Relaxed structures from a DFT study of interstitial O at the coincidence interface of B20 CoSi(001) with Ru(0001)

They can include metastable forms and reference structures, such as a clean host or a free molecule. Learned potentials proposed many of the starting structures, and made any amorphous part.

A periodic cell (Co60ORu60Si60), relaxed in r2SCAN with the first 35 atoms held:
181
Lattice="8.7644 4.3822 0 -4.3822 8.7644 0 -0.4454 -0.5317 22.0139" pbc="T T T"
Ru 6.152 5.039 18.235
Ru -1.704 7.624 18.247
Ru 2.967 8.652 18.239
Ru 4.85 10.353 18.237
Ru 2.068 1.656 18.336
Ru 1.381 4.234 18.259
Ru 0.808 6.862 18.334
Ru 5.459 7.745 18.303
Ru 2.334 11.246 18.254
Ru 4.05 3.344 18.369
Ru -1.215 5.095 18.37
Ru 0.221 9.456 18.442
Ru -0.606 2.473 18.492
Ru -0.081 -0.174 18.567
Ru 3.491 5.972 18.563
Si 1.518 5.778 20.31
Si -2.846 5.906 20.283
Si 5.727 5.969 20.322
Co 2.265 7.986 20.345
Si 1.44 10.272 20.301
Co 2.367 3.61 20.377
Co -2.054 3.701 20.404
Co 6.685 3.731 20.366
Co -2.191 8.228 20.38
Si 1.256 1.531 20.461
Si 0.102 3.701 20.8
Si 4.454 8.05 20.829
Si 0.047 8.065 20.764
Si 4.497 3.641 21.019
Co -0.761 5.935 21.112
Si -4.341 8.024 21.062
Co 3.595 10.253 21.07
Co -0.853 1.538 21.203
Co 3.602 5.895 21.247
Co -0.76 10.262 21.161
Co 1.796 5.431 0.413
Co -2.597 5.487 0.393
Co 6.174 5.481 0.446
Co 1.798 9.825 0.389
Co 1.774 1.101 0.491
Si 2.686 3.299 0.502
Si -1.703 7.714 0.451
Si 2.653 7.68 0.482
Si 7.037 7.726 0.493
Si 2.682 12.072 0.46
Si -0.348 5.501 1.226
Si -0.335 9.864 1.249
Si 4.035 9.874 1.224
Si -0.369 1.133 1.285
Co 4.929 3.248 1.33
Si 4.042 5.495 1.3
Co -3.862 7.637 1.319
Co 0.527 7.635 1.327
Co 0.533 3.27 1.358
Co 4.919 7.653 1.356
Co -1.681 4.2 2.606
Co 2.703 4.182 2.616
Co 7.084 4.176 2.599
Si -2.55 6.325 2.636
Co -1.676 8.56 2.602
Co 2.7 8.566 2.592
Si 1.834 10.693 2.639
Si 1.83 1.945 2.674
Si 1.823 6.315 2.65
Si 6.21 6.326 2.668
Co -0.421 1.989 3.527
Co 3.972 1.983 3.513
Si 0.45 4.131 3.471
Si 4.843 4.12 3.468
Co -0.417 6.363 3.511
Co 3.961 6.363 3.522
Si -3.923 8.509 3.454
Si 0.457 8.505 3.454
Si 4.832 8.515 3.464
Co 3.967 10.751 3.501
Co 1.763 1.064 4.785
Si -1.748 3.305 4.838
Si 2.636 3.298 4.843
Co -2.616 5.449 4.782
Co 1.76 5.444 4.794
Co 6.148 5.443 4.79
Si -1.742 7.682 4.823
Si 2.634 7.68 4.828
Co 1.768 9.826 4.777
Si 2.638 12.064 4.83
Si 3.998 5.48 5.65
Si -0.371 9.869 5.64
Si 4.007 9.876 5.635
Si -0.374 1.108 5.655
Co 0.492 3.245 5.709
Co 4.869 3.248 5.7
Si -0.387 5.491 5.655
Co -3.882 7.637 5.681
Co 0.497 7.622 5.69
Co 4.874 7.629 5.693
Co -1.682 8.562 6.932
Co 2.684 8.556 6.949
Si 1.816 1.922 7.049
Co -1.709 4.164 6.97
Co 2.677 4.157 6.979
Co 7.072 4.169 6.956
Si -2.573 6.333 7.033
Si 6.191 6.303 7.029
Si 1.804 10.691 7.01
Si 1.791 6.306 7.052
Si 0.431 4.126 7.821
Si 4.777 4.071 7.849
Co 3.933 6.356 7.845
Si -3.922 8.509 7.808
Si 0.429 8.465 7.83
Si 4.805 8.503 7.818
Co 3.948 10.738 7.843
Co 3.929 1.93 7.898
Co -0.428 1.952 7.909
Co -0.47 6.361 7.882
Co 6.09 5.337 9.123
Co -2.672 5.427 9.123
Co 1.787 9.787 9.101
Co 1.888 0.954 9.175
Co 1.747 5.393 9.162
Si -1.785 3.255 9.265
Si 2.681 7.694 9.278
Si 2.645 12.002 9.25
Si 2.611 3.231 9.468
Si -1.69 7.604 9.64
Co -3.903 7.629 9.913
Si -0.15 1.074 10.029
Co 4.812 3.084 9.984
Co 0.406 3.318 9.969
Si -0.581 5.386 9.967
Si 3.901 5.548 9.951
Co 0.586 7.485 9.959
Co 4.854 7.643 9.995
Si -0.281 9.647 10.035
Si 3.921 9.885 10.062
O 6.202 5.132 11.046
Ru -1.677 3.635 11.804
Ru 3.006 4.42 11.757
Ru -2.285 6.272 11.849
Ru 2.45 7.126 11.893
Ru 1.863 9.776 11.908
Ru 0.491 5.366 11.996
Ru -2.86 8.869 11.954
Ru 3.573 1.894 12.076
Ru 5.008 6.309 12.118
Ru -0.242 8.029 12.101
Ru 4.494 8.855 12.128
Ru 3.879 11.489 12.084
Ru 0.988 2.684 12.155
Ru 5.649 3.57 12.154
Ru 7.772 5.393 12.184
Ru -0.602 2.507 14.144
Ru 4.058 3.379 14.144
Ru -1.184 5.085 14.056
Ru 3.457 5.96 14.12
Ru 0.882 6.845 14.103
Ru -1.797 7.703 14.095
Ru 2.878 8.567 14.069
Ru 0.283 9.501 14.108
Ru 4.964 10.376 14.129
Ru 2.332 11.195 14.138
Ru 0.037 -0.166 14.165
Ru 2.055 1.557 14.211
Ru 1.49 4.208 14.153
Ru 5.598 7.71 14.169
Ru 6.132 5.108 14.266
Ru 3.618 1.866 16.246
Ru 5.605 3.576 16.222
Ru 0.336 5.385 16.202
Ru -2.244 6.211 16.201
Ru -0.21 8.008 16.185
Ru 4.457 8.869 16.163
Ru 1.816 9.718 16.215
Ru 3.871 11.552 16.225
Ru -1.011 1.004 16.288
Ru 0.925 2.734 16.268
Ru -1.664 3.615 16.289
Ru 3.012 4.517 16.296
Ru 4.986 6.262 16.262
Ru 2.417 7.108 16.261
Ru -2.83 8.837 16.275

A periodic cell (Co60ORu60Si60), relaxed in r2SCAN with the first 35 atoms held:
181
Lattice="8.7644 4.3822 0 -4.3822 8.7644 0 -0.4454 -0.5317 22.0139" pbc="T T T"
Ru 6.152 5.039 18.235
Ru -1.704 7.624 18.247
Ru 2.967 8.652 18.239
Ru 4.85 10.353 18.237
Ru 2.068 1.656 18.336
Ru 1.381 4.234 18.259
Ru 0.808 6.862 18.334
Ru 5.459 7.745 18.303
Ru 2.334 11.246 18.254
Ru 4.05 3.344 18.369
Ru -1.215 5.095 18.37
Ru 0.221 9.456 18.442
Ru -0.606 2.473 18.492
Ru -0.081 -0.174 18.567
Ru 3.491 5.972 18.563
Si 1.518 5.778 20.31
Si -2.846 5.906 20.283
Si 5.727 5.969 20.322
Co 2.265 7.986 20.345
Si 1.44 10.272 20.301
Co 2.367 3.61 20.377
Co -2.054 3.701 20.404
Co 6.685 3.731 20.366
Co -2.191 8.228 20.38
Si 1.256 1.531 20.461
Si 0.102 3.701 20.8
Si 4.454 8.05 20.829
Si 0.047 8.065 20.764
Si 4.497 3.641 21.019
Co -0.761 5.935 21.112
Si -4.341 8.024 21.062
Co 3.595 10.253 21.07
Co -0.853 1.538 21.203
Co 3.602 5.895 21.247
Co -0.76 10.262 21.161
Co 1.81 5.43 0.414
Co -2.583 5.488 0.394
Co 6.187 5.479 0.446
Co 1.813 9.825 0.39
Co 1.79 1.1 0.493
Si 2.7 3.3 0.505
Si -1.689 7.716 0.454
Si 2.669 7.681 0.487
Si 7.052 7.728 0.497
Si 2.696 12.073 0.463
Si -0.329 5.501 1.227
Si 4.053 9.875 1.227
Si -0.351 1.132 1.286
Co 4.947 3.245 1.336
Si 4.061 5.494 1.301
Co -3.844 7.636 1.324
Co 0.547 7.633 1.333
Si -0.316 9.865 1.252
Co 0.552 3.267 1.363
Co 4.938 7.651 1.361
Co -1.651 4.197 2.611
Co 2.734 4.179 2.622
Co 7.113 4.173 2.606
Si -2.521 6.325 2.638
Co -1.647 8.559 2.607
Co 2.731 8.564 2.597
Si 1.864 10.693 2.644
Si 1.86 1.944 2.679
Si 1.853 6.313 2.653
Si 6.239 6.324 2.67
Co -0.388 1.985 3.53
Co 4.005 1.982 3.522
Si 0.485 4.129 3.477
Si 4.877 4.117 3.476
Co -0.385 6.361 3.514
Co 3.996 6.358 3.526
Si -3.891 8.508 3.462
Si 0.49 8.504 3.461
Si 4.866 8.512 3.47
Co 3.999 10.749 3.508
Co 1.807 1.061 4.794
Si -1.705 3.3 4.843
Co -2.575 5.445 4.784
Co 1.808 5.439 4.798
Co 6.189 5.44 4.796
Si -1.7 7.683 4.832
Si 2.677 7.675 4.83
Co 1.808 9.823 4.782
Si 2.679 12.063 4.842
Si 2.682 3.297 4.857
Si 4.051 9.872 5.641
Si -0.331 1.107 5.659
Co 0.541 3.242 5.716
Co 4.919 3.247 5.719
Si -0.335 5.487 5.651
Si 4.046 5.478 5.663
Co -3.843 7.633 5.693
Co 0.546 7.617 5.692
Co 4.925 7.612 5.701
Si -0.328 9.868 5.652
Co 2.757 8.536 6.94
Co -1.645 4.159 6.967
Co 2.739 4.158 6.998
Co 7.121 4.173 6.973
Si -2.519 6.329 7.019
Co -1.638 8.556 6.952
Si 1.852 10.68 7.02
Si 1.87 1.922 7.064
Si 1.861 6.304 7.069
Si 6.246 6.291 7.061
Si 0.497 4.133 7.83
Si -3.865 8.507 7.819
Si 0.489 8.462 7.816
Si 4.869 8.481 7.817
Co 3.992 1.936 7.906
Co -0.364 1.952 7.9
Si 4.866 4.098 7.876
Co 4.012 6.334 7.887
Co -0.403 6.355 7.867
Co 3.974 10.736 7.869
Co -2.57 5.409 9.081
Co 1.85 9.714 9.076
Co 1.895 0.985 9.212
Co 1.831 5.398 9.197
Co 6.228 5.368 9.226
Si -1.7 3.242 9.264
Si 2.768 7.654 9.341
Si 2.716 12.04 9.293
Si 2.627 3.239 9.406
Si -1.609 7.622 9.559
Co 0.636 7.499 9.947
Co -3.779 7.578 9.898
Si -0.223 1.004 10.034
Co 4.745 3.207 9.99
Co 0.452 3.308 9.985
Si -0.506 5.392 9.952
Si 4.051 5.479 10.03
Co 4.974 7.609 9.994
Si -0.236 9.669 10.021
Si 4.095 9.791 9.985
O 2.296 11.493 10.994
Ru -1.706 3.616 11.791
Ru 2.982 4.415 11.839
Ru -2.299 6.274 11.835
Ru 2.376 7.144 11.936
Ru 1.813 9.673 11.876
Ru 3.508 1.886 12.046
Ru 0.465 5.359 12.019
Ru -2.89 8.876 11.965
Ru 7.572 5.398 12.133
Ru 5.091 6.26 12.102
Ru -0.242 8.021 12.093
Ru 4.46 8.85 12.111
Ru 4.002 11.529 12.078
Ru 0.964 2.668 12.151
Ru 5.507 3.769 12.205
Ru -1.203 5.072 14.047
Ru -0.008 -0.146 14.136
Ru -0.627 2.49 14.13
Ru 3.449 5.963 14.111
Ru 0.857 6.848 14.117
Ru -1.807 7.703 14.093
Ru 2.862 8.579 14.067
Ru 0.264 9.503 14.092
Ru 4.956 10.373 14.114
Ru 2.306 11.213 14.136
Ru 2.037 1.558 14.219
Ru 4.012 3.359 14.165
Ru 1.462 4.199 14.15
Ru 5.574 7.716 14.178
Ru 6.1 5.118 14.273
Ru 5.592 3.583 16.228
Ru 0.325 5.384 16.201
Ru -2.252 6.213 16.194
Ru -0.22 8.013 16.183
Ru 4.448 8.873 16.176
Ru 1.807 9.72 16.21
Ru 3.86 11.551 16.197
Ru -1.021 1.007 16.293
Ru 3.609 1.854 16.263
Ru 0.911 2.73 16.271
Ru -1.673 3.615 16.268
Ru 3.001 4.517 16.279
Ru 4.978 6.263 16.262
Ru 2.406 7.111 16.257
Ru -2.848 8.833 16.275

A periodic cell (Co60ORu60Si60), relaxed in r2SCAN with the first 35 atoms held:
181
Lattice="8.7644 4.3822 0 -4.3822 8.7644 0 -0.4454 -0.5317 22.0139" pbc="T T T"
Ru 6.152 5.039 18.235
Ru -1.704 7.624 18.247
Ru 2.967 8.652 18.239
Ru 4.85 10.353 18.237
Ru 2.068 1.656 18.336
Ru 1.381 4.234 18.259
Ru 0.808 6.862 18.334
Ru 5.459 7.745 18.303
Ru 2.334 11.246 18.254
Ru 4.05 3.344 18.369
Ru -1.215 5.095 18.37
Ru 0.221 9.456 18.442
Ru -0.606 2.473 18.492
Ru -0.081 -0.174 18.567
Ru 3.491 5.972 18.563
Si 1.518 5.778 20.31
Si -2.846 5.906 20.283
Si 5.727 5.969 20.322
Co 2.265 7.986 20.345
Si 1.44 10.272 20.301
Co 2.367 3.61 20.377
Co -2.054 3.701 20.404
Co 6.685 3.731 20.366
Co -2.191 8.228 20.38
Si 1.256 1.531 20.461
Si 0.102 3.701 20.8
Si 4.454 8.05 20.829
Si 0.047 8.065 20.764
Si 4.497 3.641 21.019
Co -0.761 5.935 21.112
Si -4.341 8.024 21.062
Co 3.595 10.253 21.07
Co -0.853 1.538 21.203
Co 3.602 5.895 21.247
Co -0.76 10.262 21.161
Co 1.808 5.432 0.411
Co -2.586 5.49 0.392
Co 6.185 5.481 0.443
Co 1.81 9.827 0.388
Co 1.787 1.102 0.491
Si 2.698 3.301 0.501
Si -1.692 7.718 0.45
Si 2.666 7.684 0.482
Si 7.049 7.729 0.493
Si 2.693 12.075 0.46
Si -0.332 5.504 1.222
Si -0.32 9.868 1.249
Si 4.05 9.878 1.223
Si -0.354 1.133 1.282
Co 4.944 3.249 1.331
Si 4.059 5.497 1.297
Co -3.848 7.64 1.318
Co 0.543 7.638 1.327
Co 0.549 3.27 1.355
Co 4.934 7.655 1.354
Co -1.656 4.202 2.602
Co 2.731 4.183 2.614
Co 7.107 4.177 2.6
Si -2.527 6.331 2.63
Si 1.849 6.319 2.643
Co -1.654 8.563 2.601
Co 2.723 8.571 2.59
Si 1.858 10.698 2.64
Si 1.855 1.947 2.674
Si 6.233 6.328 2.662
Co -0.392 1.986 3.517
Co 4 1.985 3.514
Si 0.482 4.133 3.462
Si 4.872 4.122 3.469
Co -0.391 6.37 3.502
Co 3.991 6.364 3.517
Si -3.897 8.514 3.455
Si 0.485 8.514 3.453
Si 4.857 8.52 3.46
Co 3.992 10.756 3.5
Co 1.807 1.063 4.792
Si -1.718 3.3 4.822
Si 2.682 3.304 4.842
Co 1.808 5.446 4.782
Co 6.181 5.446 4.788
Co -2.586 5.453 4.772
Si -1.706 7.689 4.825
Si 2.671 7.688 4.817
Co 1.802 9.836 4.781
Si 2.671 12.072 4.838
Si -0.343 1.115 5.65
Si -0.339 5.489 5.62
Si 4.041 9.886 5.635
Co 0.54 3.245 5.686
Co 4.909 3.256 5.711
Si 4.044 5.486 5.651
Co 0.541 7.633 5.675
Co 4.907 7.624 5.685
Co -3.856 7.651 5.683
Si -0.335 9.878 5.652
Co -1.636 4.148 6.926
Co 2.732 8.561 6.94
Si 1.871 1.944 7.043
Co 2.753 4.166 6.979
Co 7.095 4.187 6.973
Si -2.545 6.312 6.984
Si 1.866 6.309 7.033
Co -1.655 8.556 6.969
Si 1.855 10.722 7.028
Si 6.229 6.304 7.052
Si 0.52 4.13 7.79
Co -0.398 6.353 7.806
Si -3.913 8.537 7.808
Si 0.529 8.493 7.782
Si 4.824 8.483 7.8
Co -0.375 1.988 7.872
Co 3.985 1.956 7.91
Si 4.867 4.103 7.89
Co 3.998 6.348 7.875
Co 3.978 10.757 7.876
Co -2.564 5.303 8.99
Co 1.819 9.788 9.098
Co 1.872 1.035 9.183
Co 1.877 5.403 9.156
Co 6.178 5.429 9.239
Si -1.499 7.823 9.228
Si -1.71 3.23 9.282
Si 2.734 7.677 9.319
Si 2.671 12.082 9.408
Si 2.697 3.247 9.467
Si -0.392 5.361 9.827
Co 0.609 7.506 9.938
Co -3.944 7.75 9.908
Si -0.25 1.118 10.011
Co 4.882 3.145 10.021
Co 0.505 3.322 9.962
Si 4.04 5.505 10.031
Co 4.916 7.668 10.011
Si 3.892 9.866 10.037
Si -0.215 9.695 10.078
O -2.358 6.729 10.19
Ru -1.696 3.622 11.758
Ru 2.996 4.42 11.825
Ru 2.409 7.121 11.901
Ru 1.861 9.764 11.871
Ru 0.425 5.385 11.974
Ru -2.891 8.884 12.032
Ru 3.498 1.888 12.078
Ru 0.957 2.668 12.143
Ru 7.582 5.361 12.113
Ru 5.104 6.229 12.088
Ru -0.252 8.033 12.118
Ru 4.476 8.876 12.114
Ru 3.861 11.481 12.084
Ru 5.67 3.657 12.152
Ru -2.263 6.275 12.172
Ru -0.018 -0.152 14.142
Ru -0.629 2.479 14.117
Ru 4.052 3.366 14.129
Ru 1.464 4.21 14.137
Ru -1.164 5.041 14.095
Ru 3.457 5.96 14.09
Ru 0.867 6.844 14.105
Ru 2.868 8.569 14.057
Ru 0.264 9.507 14.105
Ru 2.308 11.196 14.132
Ru 2.034 1.563 14.222
Ru -1.8 7.732 14.161
Ru 5.573 7.705 14.164
Ru 4.919 10.37 14.156
Ru 6.112 5.104 14.261
Ru 3.611 1.866 16.247
Ru 5.597 3.577 16.223
Ru 0.337 5.383 16.209
Ru -2.252 6.202 16.218
Ru -0.206 8.012 16.191
Ru 4.446 8.858 16.169
Ru 1.81 9.717 16.211
Ru 3.85 11.555 16.214
Ru -1.026 1.006 16.284
Ru 0.908 2.735 16.268
Ru -1.672 3.602 16.271
Ru 3.005 4.513 16.269
Ru 4.98 6.256 16.257
Ru 2.411 7.105 16.258
Ru -2.856 8.842 16.29

A slab (Co60ORu60Si60, net moment 3.8 μB), relaxed in r2SCAN with the first 35 atoms held:
181
Lattice="8.7644 4.3822 0 -4.3822 8.7644 0 0 0 33.05" pbc="T T F"
Ru 1.381 4.234 12.715
Ru 6.152 5.039 12.69
Ru -1.704 7.624 12.703
Ru 2.967 8.652 12.695
Ru 4.85 10.353 12.693
Ru 2.334 11.246 12.71
Ru 2.068 1.656 12.791
Ru 4.05 3.344 12.825
Ru -1.215 5.095 12.826
Ru 0.808 6.862 12.789
Ru 5.459 7.745 12.759
Ru -0.606 2.473 12.948
Ru 0.221 9.456 12.897
Ru 3.491 5.972 13.019
Ru 4.301 12.973 13.023
Si -2.846 5.906 14.739
Co 2.367 3.61 14.833
Co 6.685 3.731 14.821
Si 1.518 5.778 14.766
Si 5.727 5.969 14.778
Co 2.265 7.986 14.801
Co -2.191 8.228 14.836
Si 1.44 10.272 14.757
Si 1.256 1.531 14.917
Co 6.71 8.083 14.86
Si 0.047 8.065 15.22
Si 0.102 3.701 15.255
Si 4.454 8.05 15.285
Si 4.497 3.641 15.475
Co 3.595 10.253 15.525
Si 4.423 12.406 15.517
Co -0.761 5.935 15.567
Co -0.76 10.262 15.617
Co 3.602 5.895 15.703
Co 7.911 5.92 15.659
O 4.94 10.339 5.377
Ru 3.789 11.567 6.436
Ru 3.58 1.855 6.516
Ru 0.93 2.736 6.541
Ru -1.629 3.544 6.528
Ru 5.644 3.599 6.521
Ru 2.983 4.472 6.527
Ru 7.674 5.341 6.513
Ru 0.319 5.36 6.52
Ru -2.173 6.242 6.45
Ru 5.007 6.241 6.519
Ru 2.428 7.106 6.51
Ru -0.235 7.968 6.51
Ru 4.419 8.769 6.456
Ru -2.838 8.939 6.533
Ru 1.742 9.737 6.517
Ru -1.78 7.698 8.541
Ru 5.526 7.707 8.541
Ru 2.894 8.579 8.534
Ru 2.324 11.218 8.546
Ru 4.359 12.978 8.549
Ru 2.023 1.581 8.595
Ru -0.605 2.446 8.581
Ru 4.05 3.339 8.558
Ru 1.44 4.208 8.588
Ru -1.206 5.077 8.553
Ru 6.121 5.09 8.58
Ru 3.47 5.953 8.577
Ru 0.859 6.838 8.567
Ru 0.251 9.477 8.553
Ru 4.931 10.356 8.579
Ru 5.601 3.591 10.644
Ru -0.224 8.007 10.643
Ru 4.455 8.857 10.616
Ru 3.598 1.864 10.692
Ru 0.916 2.722 10.72
Ru -1.684 3.592 10.733
Ru 3.014 4.505 10.732
Ru 0.326 5.38 10.668
Ru 7.728 5.369 10.717
Ru -2.265 6.213 10.659
Ru 5.007 6.245 10.687
Ru 2.414 7.105 10.715
Ru -2.851 8.846 10.734
Ru 1.804 9.725 10.674
Ru 3.863 11.544 10.651
Co 1.346 4.912 16.892
Co 5.728 4.955 16.925
Si -2.146 7.191 16.929
Co 1.349 9.297 16.874
Co 5.712 9.342 16.878
Si 2.245 11.55 16.94
Si 2.247 2.776 16.978
Si 2.218 7.156 16.966
Si 6.597 7.201 16.97
Co -3.053 9.342 16.971
Si -0.789 4.98 17.712
Si -0.778 9.349 17.741
Si 3.591 9.357 17.72
Co 0.1 2.74 17.843
Co 4.496 2.717 17.818
Si 3.604 4.976 17.787
Si 7.958 4.989 17.772
Co 0.092 7.104 17.826
Co 4.485 7.124 17.849
Co 4.466 11.488 17.806
Co 2.276 3.663 19.101
Co 6.654 3.655 19.089
Si 1.4 5.797 19.149
Co -2.098 8.037 19.091
Co 2.269 8.048 19.083
Co 6.655 8.063 19.087
Si 1.406 10.175 19.144
Si 5.785 10.189 19.134
Si 1.404 1.421 19.168
Si 5.785 5.804 19.162
Si 0.028 3.616 19.968
Si 4.42 3.607 19.964
Co 7.919 5.85 20.022
Co -0.845 5.853 20.006
Co 3.541 5.853 20.023
Si 0.035 7.994 19.965
Si 4.41 8.003 19.965
Co -0.835 10.236 20.02
Co 3.544 10.235 20.009
Si 4.419 12.372 19.955
Si 2.219 2.791 21.343
Co 1.351 4.936 21.296
Co 5.728 4.92 21.302
Si -2.155 7.171 21.34
Si 2.221 7.177 21.342
Si 6.607 7.174 21.341
Co -3.034 9.306 21.295
Co 1.352 9.317 21.298
Co 5.734 9.313 21.292
Si 2.228 11.553 21.341
Si -0.788 9.362 22.15
Co 0.077 2.748 22.211
Co 4.467 2.745 22.233
Si -0.786 4.986 22.152
Si 3.593 4.991 22.159
Si 7.978 4.984 22.157
Co 0.082 7.129 22.213
Co 4.47 7.136 22.211
Si 3.595 9.368 22.152
Co 4.47 11.514 22.211
Co 2.295 3.668 23.484
Co 6.664 3.675 23.486
Co -2.101 8.062 23.486
Co 2.286 8.054 23.49
Co 6.663 8.058 23.483
Si 1.387 1.434 23.555
Si 1.394 5.812 23.558
Si 5.773 5.811 23.558
Si 1.4 10.19 23.559
Si 5.774 10.195 23.557
Si 0.026 3.61 24.371
Si 4.409 3.612 24.383
Co -0.86 5.837 24.381
Co 3.531 5.842 24.382
Co 7.907 5.845 24.383
Si 0.028 7.986 24.373
Si 4.407 7.994 24.371
Co -0.864 10.228 24.376
Co 3.531 10.228 24.38
Si 4.406 12.379 24.371
Co 1.384 4.903 25.653
Co 5.767 4.912 25.657
Co -2.998 9.289 25.654
Co 1.382 9.289 25.655
Co 5.76 9.287 25.655
Si 2.258 2.759 25.936
Si -2.125 7.138 25.936
Si 2.255 7.142 25.92
Si 6.641 7.141 25.945
Si 2.257 11.524 25.931
Co 0.066 2.705 26.5
Co 4.447 2.695 26.504
Si -0.758 4.913 26.55
Si 3.617 4.899 26.535
Si 8.001 4.919 26.545
Co 0.063 7.081 26.497
Co 4.442 7.082 26.498
Si -0.757 9.29 26.547
Si 3.616 9.301 26.541
Co 4.446 11.472 26.494

A slab (Co60ORu60Si60, net moment 2.7 μB), relaxed in r2SCAN with the first 35 atoms held:
181
Lattice="8.7644 4.3822 0 -4.3822 8.7644 0 0 0 33.05" pbc="T T F"
Ru 1.381 4.234 12.715
Ru 6.152 5.039 12.69
Ru -1.704 7.624 12.703
Ru 2.967 8.652 12.695
Ru 4.85 10.353 12.693
Ru 2.334 11.246 12.71
Ru 2.068 1.656 12.791
Ru 4.05 3.344 12.825
Ru -1.215 5.095 12.826
Ru 0.808 6.862 12.789
Ru 5.459 7.745 12.759
Ru -0.606 2.473 12.948
Ru 0.221 9.456 12.897
Ru 3.491 5.972 13.019
Ru 4.301 12.973 13.023
Si -2.846 5.906 14.739
Co 2.367 3.61 14.833
Co 6.685 3.731 14.821
Si 1.518 5.778 14.766
Si 5.727 5.969 14.778
Co 2.265 7.986 14.801
Co -2.191 8.228 14.836
Si 1.44 10.272 14.757
Si 1.256 1.531 14.917
Co 6.71 8.083 14.86
Si 0.047 8.065 15.22
Si 0.102 3.701 15.255
Si 4.454 8.05 15.285
Si 4.497 3.641 15.475
Co 3.595 10.253 15.525
Si 4.423 12.406 15.517
Co -0.761 5.935 15.567
Co -0.76 10.262 15.617
Co 3.602 5.895 15.703
Co 7.911 5.92 15.659
Ru 3.56 1.848 6.515
Ru 0.938 2.722 6.538
Ru -1.685 3.59 6.514
Ru 5.607 3.609 6.527
Ru 2.986 4.475 6.525
Ru 0.352 5.345 6.526
Ru 7.66 5.352 6.518
Ru -2.261 6.231 6.516
Ru 5.024 6.222 6.523
Ru 2.401 7.101 6.514
Ru -0.224 7.974 6.512
Ru -2.86 8.87 6.522
Ru 4.44 8.851 6.513
Ru 1.824 9.736 6.505
Ru 3.861 11.489 6.497
Ru 0.264 9.476 8.542
Ru 4.935 10.357 8.539
Ru 2.021 1.57 8.588
Ru -0.616 2.453 8.569
Ru 4.048 3.336 8.559
Ru 1.441 4.206 8.585
Ru -1.198 5.064 8.564
Ru 6.119 5.086 8.575
Ru 3.471 5.956 8.578
Ru 0.857 6.834 8.563
Ru -1.781 7.71 8.556
Ru 5.536 7.702 8.555
Ru 2.885 8.577 8.551
Ru 2.316 11.214 8.554
Ru 4.366 12.985 8.56
Ru 5.598 3.591 10.648
Ru -0.217 8.007 10.644
Ru 4.456 8.858 10.617
Ru 3.861 11.544 10.65
Ru 3.6 1.861 10.687
Ru 0.913 2.722 10.715
Ru -1.683 3.592 10.719
Ru 3.012 4.502 10.731
Ru 0.328 5.379 10.673
Ru 7.723 5.372 10.716
Ru -2.267 6.214 10.656
Ru 5.006 6.242 10.69
Ru 2.413 7.102 10.719
Ru -2.85 8.847 10.721
Ru 1.802 9.728 10.663
Co 1.346 4.911 16.891
Co 5.728 4.955 16.925
Si -2.146 7.191 16.929
Co 1.35 9.298 16.873
Co 5.714 9.344 16.877
Si 2.245 11.55 16.941
Si 2.249 2.777 16.979
Si 2.22 7.156 16.967
Si 6.596 7.202 16.97
Co -3.053 9.343 16.97
Si -0.789 4.982 17.713
Si -0.776 9.35 17.741
Si 3.593 9.357 17.72
Co 0.101 2.741 17.843
Co 4.497 2.719 17.818
Si 3.604 4.976 17.788
Si 7.958 4.99 17.771
Co 0.095 7.105 17.822
Co 4.467 11.489 17.806
Co 4.484 7.124 17.85
Co 2.275 3.665 19.1
Co 6.655 3.658 19.089
Co -2.096 8.037 19.089
Co 2.269 8.048 19.083
Co 6.658 8.062 19.088
Si 1.407 10.176 19.142
Si 5.787 10.189 19.135
Si 1.406 1.422 19.167
Si 1.399 5.796 19.151
Si 5.785 5.806 19.163
Si 0.03 3.618 19.969
Si 4.422 3.607 19.968
Co -0.839 5.851 20.006
Co 3.537 5.852 20.023
Co 7.924 5.855 20.022
Si 0.035 7.992 19.965
Si 4.41 8.003 19.967
Co -0.836 10.234 20.015
Co 3.545 10.237 20.006
Si 4.42 12.374 19.952
Si 2.224 2.791 21.347
Co 1.344 4.935 21.304
Co 5.736 4.933 21.298
Si -2.153 7.168 21.333
Si 2.216 7.174 21.345
Si 6.608 7.178 21.344
Co -3.035 9.305 21.294
Co 1.352 9.315 21.288
Co 5.74 9.318 21.292
Si 2.228 11.558 21.339
Si -0.781 9.371 22.149
Si 3.597 9.368 22.145
Co 0.082 2.745 22.212
Co 4.467 2.749 22.21
Si -0.791 4.99 22.165
Si 3.592 4.983 22.155
Si 7.98 4.985 22.158
Co 0.072 7.118 22.231
Co 4.468 7.133 22.2
Co 4.475 11.516 22.205
Co 2.275 3.667 23.482
Co 6.68 3.679 23.488
Co -2.097 8.065 23.458
Co 2.278 8.057 23.478
Co 6.685 8.056 23.491
Si 1.399 10.198 23.539
Si 1.392 1.424 23.578
Si 1.382 5.814 23.575
Si 5.781 5.816 23.551
Si 5.79 10.202 23.561
Si 4.397 7.983 24.344
Si 0.05 3.609 24.361
Si 4.407 3.619 24.358
Co 3.529 5.833 24.365
Co 7.926 5.849 24.393
Si 0.012 8.015 24.381
Co -0.864 10.231 24.376
Co 3.533 10.232 24.358
Si 4.43 12.374 24.372
Co -0.873 5.876 24.479
Co 5.764 4.921 25.645
Co 5.727 9.244 25.62
Co 1.403 9.318 25.638
Co 1.356 4.919 25.672
Co -2.958 9.228 25.716
Si 2.272 7.165 25.835
Si 2.26 2.765 25.947
Si 6.636 7.124 25.947
Si 2.26 11.541 25.9
Si -2.12 7.006 26.236
Co 0.07 2.696 26.524
Co 4.463 2.74 26.485
Si 3.607 4.903 26.524
Si 7.998 4.909 26.541
Co 4.429 7.073 26.493
Co 0.17 7.202 26.548
Si 3.612 9.301 26.521
Si -0.72 9.374 26.545
Co 4.428 11.456 26.485
Si -0.781 4.838 26.577
O -1.203 6.18 27.581
